Relaxed structures: Pm-3m TmAu(110) on Fd-3m Ge(110)

4 cells of TmAu(110) on 3 of Ge(110), with [001] along [1-1-2]; the film is strained by −1.3% and −1.3% in the plane and +1.4% along its normal. The learned potential PET-MAD placed the film on the substrate, for up to three pairs of terminations. DFT then relaxed up to 6 Å on each side of the interface, with the rest of the substrate held and the rest of the film rigid, and the same atoms of each slab alone.

The interface (20 Au, 66 Ge, 6 H and 20 Tm atoms), relaxed in r2SCAN+rVV10:
112
Lattice="4.0008 5.658 0 -8.0016 5.658 0 0 0 48" pbc="T T F"
H 0.011 1.942 6.899
H -6 5.136 6.895
H -1.999 5.136 6.895
H 2.002 5.136 6.895
H -3.99 7.6 6.899
H 0.011 7.6 6.899
Ge -3.997 2.852 8.14
Ge 0.004 2.852 8.14
Ge -1.997 4.229 8.14
Ge 2.004 4.229 8.14
Ge -3.997 8.509 8.14
Ge -1.997 9.887 8.14
Ge 0.004 1.418 10.111
Ge -5.998 5.659 10.112
Ge -1.997 5.659 10.112
Ge 2.004 5.659 10.112
Ge -3.997 7.076 10.111
Ge 0.004 7.076 10.111
Ge -3.999 2.829 12.114
Ge 0.002 2.829 12.114
Ge -5.999 4.246 12.114
Ge -1.998 4.246 12.114
Ge 2.003 4.246 12.114
Ge -3.999 8.487 12.114
Ge 0 1.415 14.115
Ge -6.001 5.658 14.115
Ge -2 5.658 14.115
Ge 2 5.658 14.115
Ge -4.001 7.072 14.115
Ge 0 7.072 14.115
Ge -4.001 2.829 16.115
Ge 0 2.829 16.115
Ge -6.001 4.244 16.115
Ge -2 4.244 16.115
Ge 2 4.244 16.115
Ge -4.001 8.487 16.115
Ge 0 1.415 18.116
Ge -6.001 5.658 18.116
Ge -2 5.658 18.116
Ge 2 5.658 18.116
Ge -4.001 7.072 18.116
Ge 0 7.072 18.116
Ge -4.001 2.829 20.116
Ge 0 2.829 20.116
Ge -6.001 4.244 20.116
Ge -2 4.244 20.116
Ge 2 4.244 20.116
Ge -4.001 8.487 20.116
Ge 0 1.415 22.116
Ge -6.001 5.658 22.116
Ge -2 5.658 22.116
Ge 2 5.658 22.116
Ge -4.001 7.072 22.116
Ge 0 7.072 22.116
Ge -3.978 2.849 24.109
Ge 0.006 2.796 24.149
Ge -1.966 4.24 24.084
Ge -4.037 8.488 24.099
Ge -2.018 9.878 24.115
Ge 1.98 4.26 24.15
Ge -1.938 5.754 25.989
Ge -4.055 6.983 26.021
Ge -0.017 1.405 26.196
Ge -6.067 5.572 26.157
Ge 1.974 5.628 26.211
Ge 0.06 7.177 26.157
Ge -1.922 4.568 28.07
Ge -4.033 8.153 28.124
Ge -3.909 2.934 28.219
Ge -2.09 9.844 28.232
Ge -0.117 2.732 28.319
Ge 2.017 4.255 28.336
Tm -6.145 6.664 30.054
Tm -0.306 6.476 30.226
Tm -2.107 3.527 30.543
Au 2.874 6.418 30.546
Tm -3.974 9.389 30.539
Au -3.223 6.423 30.664
Au 0.933 3.803 30.801
Au -5.04 3.902 30.803
Au 0.803 7.706 32.832
Au -5.202 7.801 32.799
Au -0.93 5.182 32.937
Au -6.929 5.265 32.881
Tm -0.116 2.262 32.989
Tm 2.027 5.076 33.018
Tm -2.113 7.95 32.982
Tm -3.979 5.084 33.059
Au -1.041 0.861 35.431
Au -5.042 3.69 35.431
Tm -2.042 3.691 35.431
Au 0.959 3.691 35.431
Tm -6.042 6.519 35.431
Au -3.042 6.52 35.431
Tm -0.041 6.52 35.431
Tm -4.042 9.348 35.431
Tm -0.043 2.275 37.996
Tm -4.044 5.104 37.996
Tm 1.957 5.104 37.996
Tm -2.043 7.933 37.996
Au -3.042 2.276 38.25
Au -7.042 5.105 38.25
Au -1.041 5.105 38.25
Au -5.042 7.934 38.25
Au -1.046 0.863 40.404
Au -5.047 3.692 40.404
Au 0.954 3.692 40.404
Au -3.047 6.521 40.404
Tm -2.047 3.693 40.758
Tm -6.048 6.522 40.758
Tm -0.046 6.522 40.758
Tm -4.047 9.351 40.758

The strained slab of Pm-3m TmAu(110) alone (20 Au and 20 Tm atoms), relaxed in r2SCAN+rVV10:
40
Lattice="4.0008 5.658 0 -8.0016 5.658 0 0 0 24" pbc="T T F"
Tm -2.059 3.678 6.985
Tm -6.049 6.499 7.011
Tm -0.048 6.499 7.011
Tm -4.06 9.336 6.985
Au -1.048 0.852 7.236
Au -5.061 3.667 7.235
Au 0.94 3.666 7.236
Au -3.049 6.51 7.236
Au -3.013 2.315 9.453
Au -7.094 5.03 9.458
Au -1.093 5.03 9.459
Au -5.013 7.973 9.455
Tm -0.023 2.237 9.559
Tm -4.082 5.107 9.556
Tm 1.919 5.108 9.556
Tm -2.023 7.895 9.559
Au -1.052 0.842 11.989
Au -5.053 3.671 11.989
Tm -2.052 3.671 11.989
Au 0.949 3.671 11.989
Tm -6.053 6.5 11.989
Au -3.052 6.5 11.989
Tm -0.052 6.5 11.989
Tm -4.052 9.329 11.989
Tm -0.053 2.255 14.554
Tm -4.054 5.084 14.554
Tm 1.947 5.084 14.554
Tm -2.054 7.913 14.554
Au -3.052 2.257 14.808
Au -7.053 5.086 14.808
Au -1.052 5.086 14.808
Au -5.052 7.915 14.808
Au -1.057 0.844 16.962
Au -5.058 3.673 16.962
Au 0.944 3.673 16.962
Au -3.057 6.502 16.962
Tm -2.057 3.673 17.316
Tm -6.058 6.502 17.316
Tm -0.057 6.502 17.316
Tm -4.058 9.331 17.316
